Relaxed structures from a DFT study of Re at the Σ7 (321)[-111] symmetric tilt grain boundary in bcc Mo

They can include metastable forms and reference structures, such as a clean host or a free molecule. Learned potentials proposed many of the starting structures, and made any amorphous part.

A periodic cell (Mo149Re), relaxed in r2SCAN with the first 20 atoms held:
150
Lattice="7.2764 6.8065 0 -6.3669 6.8065 0 0 0 25.7458" pbc="T T T"
Mo -0.894 1.156 0.536
Mo -4.533 7.961 0.536
Mo -1.804 7.962 0.536
Mo 0.925 7.962 0.536
Mo 3.654 7.962 0.536
Mo -1.869 3.673 0.943
Mo 0.859 3.672 0.943
Mo 3.588 3.673 0.943
Mo -0.05 10.479 0.943
Mo 2.678 10.479 0.943
Mo 0.036 1.312 23.963
Mo -3.602 8.119 23.963
Mo -0.873 8.119 23.963
Mo 1.855 8.119 23.963
Mo 4.584 8.119 23.963
Mo -2.767 5.698 24.999
Mo -0.039 5.698 24.999
Mo 2.69 5.698 24.999
Mo 5.419 5.698 24.999
Mo 1.78 12.504 24.999
Mo -5.472 6.001 2.044
Mo -2.742 6.001 2.044
Mo -0.015 6.001 2.045
Mo 2.713 6.001 2.045
Mo 5.442 6.001 2.044
Mo -0.018 1.692 2.897
Mo -3.656 8.497 2.897
Mo -0.928 8.497 2.898
Mo 1.801 8.497 2.897
Mo 4.53 8.498 2.897
Mo -3.646 4.077 3.636
Mo -0.916 4.077 3.638
Mo 1.811 4.077 3.637
Mo -1.827 10.884 3.636
Mo 0.902 10.883 3.635
Mo -4.575 6.513 4.535
Mo -1.846 6.513 4.541
Mo 0.88 6.514 4.543
Mo 3.61 6.514 4.538
Mo 6.34 6.513 4.537
Mo -1.843 2.149 5.373
Mo 0.887 2.148 5.375
Mo -2.753 8.956 5.375
Mo -0.024 8.956 5.375
Mo 2.704 8.956 5.373
Mo -2.743 4.569 6.192
Mo -0.013 4.566 6.197
Mo 2.715 4.568 6.192
Mo -0.923 11.379 6.188
Mo 1.806 11.377 6.191
Mo 4.53 7.012 7.048
Mo -0.017 0.208 7.051
Mo -3.655 7.013 7.054
Mo -0.933 7.014 7.059
Mo 1.801 7.012 7.052
Mo -0.925 2.628 7.92
Mo 1.808 2.627 7.926
Mo -1.837 9.438 7.919
Mo 0.893 9.441 7.918
Mo 3.621 9.441 7.918
Mo -4.557 5.05 8.697
Mo -1.833 5.046 8.697
Mo 0.899 5.044 8.7
Mo 3.626 5.043 8.698
Mo -0.012 11.852 8.696
Mo -5.461 7.512 9.565
Re -2.736 7.511 9.566
Mo -0.009 7.512 9.56
Mo 2.729 7.513 9.562
Mo 5.448 7.512 9.564
Mo -2.727 3.087 10.533
Mo 0 3.088 10.533
Mo 2.732 3.08 10.527
Mo -0.914 9.883 10.518
Mo 1.82 9.89 10.525
Mo -3.678 5.501 11.085
Mo -0.955 5.51 11.082
Mo 1.776 5.498 11.09
Mo 4.507 5.489 11.091
Mo 0.866 12.297 11.087
Mo -0.876 1.113 12.121
Mo -4.512 7.915 12.113
Mo -1.782 7.918 12.119
Mo 0.943 7.92 12.119
Mo 3.672 7.921 12.121
Mo -2.752 5.653 13.403
Mo -0.023 5.655 13.402
Mo 2.706 5.662 13.408
Mo 5.435 5.662 13.409
Mo 1.798 12.467 13.405
Mo -1.776 3.138 13.811
Mo 0.954 3.138 13.808
Mo -2.683 9.946 13.807
Mo 0.042 9.949 13.807
Mo 2.77 9.948 13.809
Mo -4.538 7.619 14.909
Mo -1.811 7.617 14.911
Mo 0.917 7.618 14.913
Mo 3.646 7.618 14.915
Mo 6.376 7.618 14.915
Mo -3.627 5.12 15.765
Mo -0.898 5.119 15.764
Mo 1.83 5.119 15.765
Mo 4.559 5.119 15.766
Mo 0.921 11.926 15.766
Mo 0.002 2.733 16.507
Mo 2.731 2.734 16.506
Mo -0.908 9.54 16.506
Mo 1.82 9.54 16.506
Mo 4.549 9.54 16.507
Mo -5.436 7.103 17.408
Mo -2.708 7.103 17.407
Mo 0.02 7.103 17.407
Mo 2.749 7.103 17.408
Mo 5.478 7.103 17.409
Mo -1.801 4.661 18.244
Mo 0.928 4.661 18.244
Mo 3.656 4.661 18.244
Mo 0.018 11.468 18.244
Mo 2.747 11.468 18.244
Mo -0.9 2.241 19.062
Mo 1.828 2.241 19.062
Mo -1.81 9.048 19.062
Mo 0.918 9.048 19.061
Mo 3.647 9.048 19.062
Mo -3.625 6.605 19.921
Mo -0.897 6.605 19.921
Mo 1.832 6.605 19.921
Mo 4.56 6.605 19.921
Mo 0.923 13.411 19.921
Mo -2.714 4.175 20.79
Mo 0.014 4.176 20.79
Mo 2.743 4.175 20.79
Mo -0.895 10.982 20.79
Mo 1.833 10.982 20.79
Mo 0.915 1.765 21.572
Mo -2.723 8.572 21.572
Mo 0.006 8.572 21.572
Mo 2.734 8.572 21.572
Mo 5.463 8.572 21.572
Mo -4.547 6.102 22.435
Mo -1.818 6.102 22.435
Mo 0.91 6.102 22.435
Mo 3.639 6.102 22.435
Mo 6.368 6.102 22.435
Mo -0.917 3.726 23.405
Mo 1.811 3.726 23.405
Mo -1.826 10.532 23.405
Mo 0.902 10.532 23.405
Mo 3.631 10.532 23.406

A periodic cell (Mo149Re), relaxed in r2SCAN with the first 20 atoms held:
150
Lattice="7.2764 6.8065 0 -6.3669 6.8065 0 0 0 25.7458" pbc="T T T"
Mo -0.894 1.156 0.536
Mo -4.533 7.961 0.536
Mo -1.804 7.962 0.536
Mo 0.925 7.962 0.536
Mo 3.654 7.962 0.536
Mo -1.869 3.673 0.943
Mo 0.859 3.672 0.943
Mo 3.588 3.673 0.943
Mo -0.05 10.479 0.943
Mo 2.678 10.479 0.943
Mo 0.036 1.312 23.963
Mo -3.602 8.119 23.963
Mo -0.873 8.119 23.963
Mo 1.855 8.119 23.963
Mo 4.584 8.119 23.963
Mo -2.767 5.698 24.999
Mo -0.039 5.698 24.999
Mo 2.69 5.698 24.999
Mo 5.419 5.698 24.999
Mo 1.78 12.504 24.999
Mo -5.474 6.009 2.045
Mo -2.746 6.009 2.045
Mo -0.017 6.009 2.045
Mo 2.712 6.009 2.045
Mo 5.44 6.009 2.045
Mo -0.022 1.704 2.896
Mo -3.66 8.511 2.896
Mo -0.932 8.511 2.896
Mo 1.797 8.511 2.896
Mo 4.526 8.511 2.896
Mo -3.649 4.092 3.637
Mo -0.92 4.092 3.637
Mo 1.808 4.091 3.637
Mo -1.83 10.898 3.637
Mo 0.899 10.898 3.637
Mo -4.578 6.533 4.538
Mo -1.85 6.533 4.538
Mo 0.878 6.533 4.538
Mo 3.607 6.533 4.537
Mo 6.336 6.533 4.537
Mo -1.848 2.172 5.374
Mo 0.881 2.172 5.375
Mo -2.758 8.979 5.375
Mo -0.03 8.979 5.375
Mo 2.699 8.979 5.374
Mo -2.748 4.594 6.191
Mo -0.02 4.593 6.192
Mo 2.709 4.594 6.191
Mo -0.929 11.4 6.191
Mo 1.801 11.4 6.191
Mo -0.022 0.235 7.05
Mo 1.794 7.042 7.05
Mo 4.525 7.041 7.048
Mo -3.66 7.041 7.052
Mo -0.934 7.041 7.051
Mo -0.934 2.665 7.922
Mo 1.794 2.665 7.925
Mo -1.846 9.472 7.925
Mo 0.883 9.472 7.922
Mo 3.613 9.471 7.922
Mo -4.561 5.075 8.694
Mo -1.835 5.075 8.696
Mo 0.892 5.074 8.692
Mo 3.62 5.076 8.69
Mo -0.013 11.882 8.69
Mo -5.466 7.555 9.566
Mo -2.741 7.555 9.569
Mo -0.018 7.555 9.568
Mo 2.713 7.555 9.559
Mo 5.446 7.553 9.562
Mo -2.731 3.113 10.548
Mo -0.002 3.117 10.549
Mo -0.907 9.93 10.541
Mo 1.82 9.922 10.548
Mo 2.728 3.125 10.562
Mo -3.682 5.54 11.078
Mo -0.959 5.536 11.077
Mo 1.768 5.547 11.07
Mo 4.501 5.549 11.061
Mo 0.865 12.346 11.071
Mo -0.879 1.117 12.136
Mo -4.519 7.932 12.144
Mo 0.937 7.931 12.134
Mo 3.668 7.921 12.136
Mo -1.799 7.96 12.156
Mo -2.744 5.623 13.395
Mo -0.017 5.623 13.393
Mo 2.715 5.577 13.383
Mo 5.43 5.584 13.38
Mo 1.797 12.415 13.389
Mo -1.777 3.115 13.83
Mo 0.959 3.109 13.836
Mo 0.028 9.913 13.842
Mo 2.777 9.919 13.832
Re -2.686 9.894 13.896
Mo -4.535 7.576 14.911
Mo -1.804 7.573 14.923
Mo 0.928 7.577 14.912
Mo 3.65 7.572 14.905
Mo 6.375 7.573 14.905
Mo -3.624 5.092 15.763
Mo -0.893 5.088 15.765
Mo 1.83 5.097 15.764
Mo 4.559 5.092 15.761
Mo 0.924 11.9 15.761
Mo 0.007 2.704 16.506
Mo 2.739 2.706 16.501
Mo -0.9 9.509 16.512
Mo 1.826 9.51 16.508
Mo 4.553 9.509 16.508
Mo -5.433 7.079 17.406
Mo -2.706 7.075 17.41
Mo 0.026 7.075 17.409
Mo 2.755 7.075 17.406
Mo 5.482 7.079 17.406
Mo -1.797 4.636 18.244
Mo 0.934 4.634 18.245
Mo 3.659 4.638 18.243
Mo 0.02 11.446 18.241
Mo 2.749 11.444 18.244
Mo -0.898 2.22 19.061
Mo 1.829 2.22 19.066
Mo -1.809 9.028 19.061
Mo 0.921 9.027 19.061
Mo 3.649 9.028 19.062
Mo -3.623 6.587 19.921
Mo -0.894 6.586 19.921
Mo 1.835 6.587 19.921
Mo 4.563 6.587 19.921
Mo 0.924 13.393 19.922
Mo -2.713 4.161 20.791
Mo 0.015 4.162 20.792
Mo 2.745 4.162 20.792
Mo -0.894 10.968 20.791
Mo 1.834 10.968 20.79
Mo 0.917 1.753 21.57
Mo -2.721 8.559 21.573
Mo 0.007 8.56 21.571
Mo 2.736 8.559 21.571
Mo 5.465 8.559 21.571
Mo -4.546 6.094 22.436
Mo -1.818 6.095 22.437
Mo 0.911 6.095 22.437
Mo 3.64 6.094 22.437
Mo 6.368 6.095 22.435
Mo -0.915 3.721 23.407
Mo 1.813 3.722 23.406
Mo -1.825 10.528 23.407
Mo 0.903 10.528 23.406
Mo 3.632 10.528 23.406

A slab (Mo149Re), relaxed in r2SCAN with the first 20 atoms held:
150
Lattice="7.2764 6.8065 0 -6.3669 6.8065 0 0 0 37.22" pbc="T T F"
Mo 0.014 1.483 17.141
Mo -3.624 8.29 17.141
Mo -0.895 8.29 17.141
Mo 1.833 8.29 17.141
Mo 4.562 8.29 17.141
Mo -2.746 5.765 18.059
Mo -0.018 5.765 18.059
Mo 2.711 5.765 18.059
Mo 5.44 5.765 18.059
Mo 1.801 12.571 18.059
Mo -0.871 1.008 19.441
Mo -4.51 7.814 19.441
Mo -1.781 7.814 19.441
Mo 0.948 7.814 19.441
Mo 3.676 7.814 19.441
Mo -1.858 3.556 19.504
Mo 0.871 3.555 19.504
Mo 3.599 3.556 19.504
Mo -0.039 10.362 19.504
Mo 2.69 10.362 19.504
Mo -2.736 5.774 6.503
Mo -0.007 5.774 6.503
Mo 2.721 5.774 6.503
Mo 5.45 5.774 6.503
Mo 1.812 12.581 6.503
Mo -1.854 3.375 7.245
Mo 0.875 3.375 7.245
Mo 3.603 3.375 7.245
Mo -0.035 10.181 7.245
Mo 2.694 10.181 7.245
Mo -4.538 7.757 7.955
Mo -1.809 7.757 7.955
Mo 0.919 7.757 7.955
Mo 3.648 7.757 7.955
Mo 6.377 7.757 7.955
Mo -3.602 5.328 8.82
Mo -0.873 5.328 8.82
Mo 1.856 5.328 8.82
Mo 4.584 5.328 8.82
Mo 0.946 12.135 8.82
Mo -2.688 2.897 9.653
Mo 0.041 2.897 9.653
Mo 2.769 2.897 9.653
Mo -0.869 9.704 9.653
Mo 1.86 9.704 9.653
Mo -5.425 7.27 10.501
Mo -2.696 7.27 10.501
Mo 0.033 7.271 10.501
Mo 2.761 7.271 10.501
Mo 5.49 7.27 10.501
Mo -1.808 4.832 11.369
Mo 0.921 4.832 11.369
Mo 3.65 4.832 11.369
Mo 0.011 11.638 11.369
Mo 2.74 11.638 11.369
Mo -0.899 2.402 12.2
Mo 1.829 2.402 12.2
Mo -1.809 9.209 12.2
Mo 0.92 9.209 12.2
Mo 3.649 9.209 12.2
Mo -3.631 6.78 13.039
Mo -0.902 6.78 13.039
Mo 1.827 6.78 13.039
Mo 4.555 6.78 13.039
Mo 0.917 13.586 13.039
Mo -2.714 4.347 13.892
Mo 0.014 4.347 13.892
Mo 2.743 4.347 13.892
Mo -0.895 11.154 13.891
Mo 1.833 11.154 13.892
Mo 0.92 1.928 14.705
Mo -2.719 8.734 14.705
Mo 0.01 8.734 14.705
Mo 2.739 8.734 14.705
Mo 5.468 8.734 14.705
Mo -4.546 6.285 15.543
Mo -1.817 6.285 15.543
Mo 0.911 6.285 15.543
Mo 3.64 6.285 15.543
Mo 6.369 6.285 15.543
Mo -0.895 3.864 16.473
Mo 1.834 3.864 16.474
Mo -1.804 10.671 16.473
Mo 0.924 10.671 16.473
Mo 3.653 10.671 16.474
Mo -2.753 5.812 20.867
Mo -0.024 5.812 20.867
Mo 2.705 5.812 20.867
Mo 5.434 5.813 20.868
Mo 1.795 12.618 20.867
Mo 0.001 1.535 21.751
Mo -3.636 8.341 21.751
Mo -0.908 8.341 21.752
Mo 1.82 8.342 21.752
Mo 4.549 8.342 21.751
Mo -3.633 3.911 22.441
Mo -0.905 3.911 22.44
Mo 1.825 3.91 22.44
Mo -1.814 10.716 22.439
Mo 0.915 10.717 22.441
Mo -4.566 6.336 23.366
Mo -1.837 6.336 23.367
Mo 0.891 6.337 23.367
Mo 3.62 6.337 23.366
Mo 6.348 6.335 23.365
Mo -1.836 1.976 24.19
Mo 0.891 1.975 24.185
Mo -2.745 8.783 24.191
Mo -0.017 8.783 24.192
Mo 2.712 8.783 24.19
Mo -2.738 4.39 25.007
Mo -0.008 4.389 25.005
Mo 2.719 4.391 25.003
Mo -0.918 11.199 25.005
Mo 1.811 11.197 25.006
Mo -0.011 0.02 25.859
Mo -3.651 6.824 25.859
Mo -0.921 6.821 25.862
Mo 1.807 6.824 25.859
Mo 4.536 6.827 25.857
Mo -0.899 2.46 26.726
Mo 1.835 2.461 26.724
Mo -1.809 9.267 26.721
Mo 0.918 9.267 26.723
Mo 3.646 9.267 26.725
Mo -4.53 4.887 27.57
Mo -1.801 4.882 27.569
Mo 0.931 4.882 27.568
Mo 3.659 4.889 27.56
Mo 0.021 11.696 27.566
Mo -5.446 7.323 28.403
Mo -2.715 7.317 28.4
Mo 0.014 7.318 28.407
Mo 2.738 7.316 28.405
Mo 5.466 7.32 28.405
Re 2.706 2.941 29.245
Mo -2.75 2.94 29.276
Mo -0.014 2.939 29.275
Mo -0.934 9.747 29.261
Mo 1.809 9.75 29.271
Mo 1.763 5.333 29.967
Mo 4.478 5.345 29.968
Mo -3.699 5.371 29.976
Mo -0.971 5.366 29.972
Mo 0.849 12.174 29.974
Mo 3.591 7.749 30.717
Mo -4.572 7.811 30.706
Mo -1.869 7.792 30.711
Mo 0.86 7.769 30.716
Mo 6.323 7.764 30.716

A slab (Mo149Re), relaxed in r2SCAN with the first 20 atoms held:
150
Lattice="7.2764 6.8065 0 -6.3669 6.8065 0 0 0 37.22" pbc="T T F"
Mo 0.014 1.483 17.141
Mo -3.624 8.29 17.141
Mo -0.895 8.29 17.141
Mo 1.833 8.29 17.141
Mo 4.562 8.29 17.141
Mo -2.746 5.765 18.059
Mo -0.018 5.765 18.059
Mo 2.711 5.765 18.059
Mo 5.44 5.765 18.059
Mo 1.801 12.571 18.059
Mo -0.871 1.008 19.441
Mo -4.51 7.814 19.441
Mo -1.781 7.814 19.441
Mo 0.948 7.814 19.441
Mo 3.676 7.814 19.441
Mo -1.858 3.556 19.504
Mo 0.871 3.555 19.504
Mo 3.599 3.556 19.504
Mo -0.039 10.362 19.504
Mo 2.69 10.362 19.504
Mo -2.735 5.774 6.505
Mo -0.006 5.774 6.505
Mo 2.723 5.774 6.505
Mo 5.451 5.774 6.505
Mo 1.813 12.58 6.505
Mo -1.853 3.374 7.246
Mo 0.876 3.374 7.246
Mo 3.605 3.374 7.246
Mo -0.033 10.181 7.246
Mo 2.695 10.181 7.246
Mo -4.537 7.757 7.956
Mo -1.808 7.757 7.956
Mo 0.92 7.757 7.956
Mo 3.649 7.757 7.956
Mo 6.378 7.757 7.956
Mo -3.601 5.328 8.821
Mo -0.872 5.328 8.822
Mo 1.857 5.328 8.822
Mo 4.585 5.328 8.822
Mo 0.947 12.134 8.821
Mo -2.688 2.897 9.654
Mo 0.041 2.897 9.654
Mo 2.77 2.897 9.654
Mo -0.868 9.704 9.654
Mo 1.86 9.704 9.654
Mo -5.424 7.27 10.502
Mo -2.695 7.27 10.502
Mo 0.033 7.27 10.502
Mo 2.762 7.27 10.502
Mo 5.491 7.27 10.502
Mo -1.807 4.831 11.37
Mo 0.922 4.832 11.37
Mo 3.65 4.831 11.37
Mo 0.012 11.638 11.37
Mo 2.741 11.638 11.37
Mo -0.899 2.402 12.201
Mo 1.83 2.402 12.201
Mo -1.808 9.209 12.201
Mo 0.92 9.209 12.201
Mo 3.649 9.209 12.201
Mo -3.63 6.78 13.04
Mo -0.902 6.78 13.04
Mo 1.827 6.78 13.04
Mo 4.556 6.78 13.04
Mo 0.917 13.586 13.04
Mo -2.714 4.347 13.892
Mo 0.015 4.347 13.892
Mo 2.743 4.347 13.892
Mo -0.895 11.154 13.892
Mo 1.834 11.154 13.892
Mo 0.92 1.928 14.705
Mo -2.718 8.734 14.705
Mo 0.011 8.734 14.705
Mo 2.739 8.734 14.705
Mo 5.468 8.734 14.705
Mo -4.546 6.285 15.543
Mo -1.817 6.285 15.543
Mo 0.911 6.285 15.543
Mo 3.64 6.285 15.543
Mo 6.369 6.285 15.543
Mo -0.895 3.864 16.474
Mo 1.834 3.864 16.474
Mo -1.804 10.67 16.473
Mo 0.924 10.671 16.473
Mo 3.653 10.67 16.474
Mo -2.75 5.811 20.867
Mo -0.022 5.811 20.868
Mo 2.707 5.812 20.866
Mo 5.437 5.811 20.866
Mo 1.798 12.618 20.867
Mo 0.004 1.533 21.752
Mo -3.633 8.339 21.751
Mo -0.905 8.34 21.751
Mo 1.823 8.34 21.752
Mo 4.552 8.34 21.751
Mo -3.63 3.908 22.44
Mo -0.901 3.908 22.439
Mo 1.828 3.908 22.441
Mo -1.809 10.714 22.437
Mo 0.918 10.715 22.439
Mo -4.563 6.334 23.366
Mo -1.834 6.333 23.367
Mo 0.893 6.335 23.365
Mo 3.623 6.335 23.363
Mo 6.352 6.334 23.365
Mo -1.831 1.975 24.189
Mo 0.898 1.973 24.188
Mo -2.74 8.777 24.191
Mo -0.013 8.78 24.191
Mo 2.715 8.781 24.19
Mo -2.735 4.389 25.006
Mo -0.007 4.386 25.007
Mo 2.72 4.386 24.998
Mo -0.915 11.193 25.002
Mo 1.813 11.195 25.006
Mo -0.009 0.014 25.858
Mo -3.646 6.821 25.861
Mo -0.917 6.819 25.861
Mo 1.81 6.82 25.856
Mo 4.539 6.821 25.854
Mo -0.893 2.463 26.719
Mo 1.834 2.455 26.724
Mo -1.803 9.263 26.728
Mo 0.92 9.261 26.728
Mo 3.651 9.263 26.721
Mo 3.657 4.879 27.545
Mo -4.526 4.88 27.572
Mo -1.798 4.88 27.568
Mo 0.933 4.884 27.571
Mo 0.029 11.686 27.559
Mo -5.439 7.317 28.402
Mo -2.708 7.316 28.407
Mo 0.017 7.308 28.404
Mo 2.737 7.323 28.396
Mo 5.474 7.321 28.391
Mo -2.737 2.931 29.274
Mo -0.002 2.939 29.274
Mo 2.734 2.945 29.275
Mo -0.922 9.747 29.301
Mo 1.814 9.735 29.275
Re 4.496 5.382 29.885
Mo -3.696 5.355 29.975
Mo -0.969 5.357 29.979
Mo 1.783 5.366 29.981
Mo 0.83 12.159 29.977
Mo -4.586 7.75 30.71
Mo -1.842 7.746 30.724
Mo 0.885 7.748 30.725
Mo 3.604 7.73 30.729
Mo 6.316 7.733 30.711

A slab (Mo149Re), relaxed in r2SCAN with the first 20 atoms held:
150
Lattice="7.2764 6.8065 0 -6.3669 6.8065 0 0 0 37.22" pbc="T T F"
Mo 0.014 1.483 17.141
Mo -3.624 8.29 17.141
Mo -0.895 8.29 17.141
Mo 1.833 8.29 17.141
Mo 4.562 8.29 17.141
Mo -2.746 5.765 18.059
Mo -0.018 5.765 18.059
Mo 2.711 5.765 18.059
Mo 5.44 5.765 18.059
Mo 1.801 12.571 18.059
Mo -0.871 1.008 19.441
Mo -4.51 7.814 19.441
Mo -1.781 7.814 19.441
Mo 0.948 7.814 19.441
Mo 3.676 7.814 19.441
Mo -1.858 3.556 19.504
Mo 0.871 3.555 19.504
Mo 3.599 3.556 19.504
Mo -0.039 10.362 19.504
Mo 2.69 10.362 19.504
Mo -2.733 5.775 6.503
Mo -0.005 5.775 6.503
Mo 2.724 5.775 6.503
Mo 5.453 5.775 6.503
Mo 1.815 12.582 6.503
Mo -1.852 3.376 7.245
Mo 0.877 3.376 7.245
Mo 3.606 3.376 7.245
Mo -0.032 10.182 7.245
Mo 2.696 10.182 7.245
Mo -4.536 7.758 7.954
Mo -1.807 7.758 7.954
Mo 0.921 7.758 7.954
Mo 3.65 7.758 7.954
Mo 6.379 7.758 7.954
Mo -3.6 5.329 8.82
Mo -0.871 5.329 8.82
Mo 1.858 5.329 8.82
Mo 4.586 5.329 8.82
Mo 0.948 12.136 8.82
Mo -2.687 2.898 9.652
Mo 0.042 2.898 9.652
Mo 2.771 2.898 9.652
Mo -0.867 9.705 9.652
Mo 1.861 9.705 9.652
Mo -5.423 7.271 10.5
Mo -2.694 7.271 10.5
Mo 0.034 7.271 10.5
Mo 2.763 7.271 10.5
Mo 5.492 7.271 10.5
Mo -1.806 4.832 11.368
Mo 0.922 4.832 11.368
Mo 3.651 4.832 11.368
Mo 0.013 11.639 11.368
Mo 2.741 11.639 11.368
Mo -0.898 2.403 12.2
Mo 1.831 2.403 12.2
Mo -1.808 9.209 12.2
Mo 0.921 9.209 12.199
Mo 3.65 9.209 12.2
Mo -3.63 6.78 13.039
Mo -0.901 6.78 13.039
Mo 1.828 6.78 13.039
Mo 4.556 6.78 13.039
Mo 0.918 13.587 13.039
Mo -2.714 4.348 13.891
Mo 0.015 4.348 13.891
Mo 2.744 4.348 13.891
Mo -0.894 11.154 13.891
Mo 1.834 11.154 13.891
Mo 0.92 1.928 14.704
Mo -2.718 8.734 14.704
Mo 0.011 8.735 14.704
Mo 2.74 8.734 14.704
Mo 5.468 8.735 14.704
Mo -4.545 6.285 15.542
Mo -1.817 6.285 15.542
Mo 0.912 6.285 15.542
Mo 3.641 6.285 15.542
Mo 6.369 6.285 15.542
Mo -0.894 3.864 16.473
Mo 1.834 3.864 16.473
Mo -1.804 10.671 16.473
Mo 0.925 10.671 16.473
Mo 3.653 10.671 16.473
Mo -2.746 5.81 20.866
Mo -0.019 5.81 20.867
Mo 2.709 5.81 20.868
Mo 5.438 5.81 20.866
Mo 1.801 12.617 20.868
Mo 0.008 1.532 21.751
Mo -3.63 8.337 21.751
Mo -0.902 8.336 21.753
Mo 1.826 8.337 21.753
Mo 4.556 8.337 21.752
Mo -3.625 3.906 22.438
Mo -0.896 3.907 22.441
Mo 1.832 3.907 22.44
Mo -1.806 10.712 22.439
Mo 0.923 10.711 22.438
Mo -4.559 6.331 23.362
Mo -1.83 6.331 23.368
Mo 0.896 6.332 23.371
Mo 3.626 6.332 23.366
Mo 6.355 6.331 23.365
Mo -1.826 1.97 24.19
Mo 0.904 1.969 24.19
Mo -2.736 8.777 24.19
Mo -0.009 8.778 24.193
Mo 2.721 8.777 24.191
Mo -2.729 4.386 25.006
Mo 0 4.383 25.01
Mo 2.729 4.385 25.006
Mo -0.909 11.195 25.002
Mo 1.819 11.193 25.003
Mo -0.002 0.013 25.858
Mo -3.641 6.818 25.859
Mo -0.918 6.82 25.866
Mo 1.814 6.819 25.862
Mo 4.545 6.818 25.856
Mo -0.887 2.447 26.721
Mo 1.845 2.446 26.728
Mo -1.802 9.254 26.726
Mo 0.929 9.263 26.723
Mo 3.659 9.262 26.721
Mo -4.516 4.886 27.567
Mo -1.794 4.885 27.567
Mo 0.937 4.879 27.568
Mo 3.666 4.878 27.566
Mo 0.027 11.686 27.563
Mo -5.43 7.311 28.399
Re -2.707 7.313 28.402
Mo 0.019 7.316 28.403
Mo 2.758 7.315 28.4
Mo 5.477 7.313 28.397
Mo -2.728 2.934 29.27
Mo -0.002 2.936 29.271
Mo 2.729 2.933 29.264
Mo -0.916 9.736 29.271
Mo 1.82 9.743 29.267
Mo -3.693 5.359 29.971
Mo -0.967 5.37 29.965
Mo 1.765 5.361 29.974
Mo 4.496 5.356 29.972
Mo 0.853 12.163 29.972
Mo -4.557 7.755 30.711
Mo -1.85 7.759 30.717
Mo 0.896 7.754 30.713
Mo 3.616 7.756 30.717
Mo 6.355 7.753 30.711
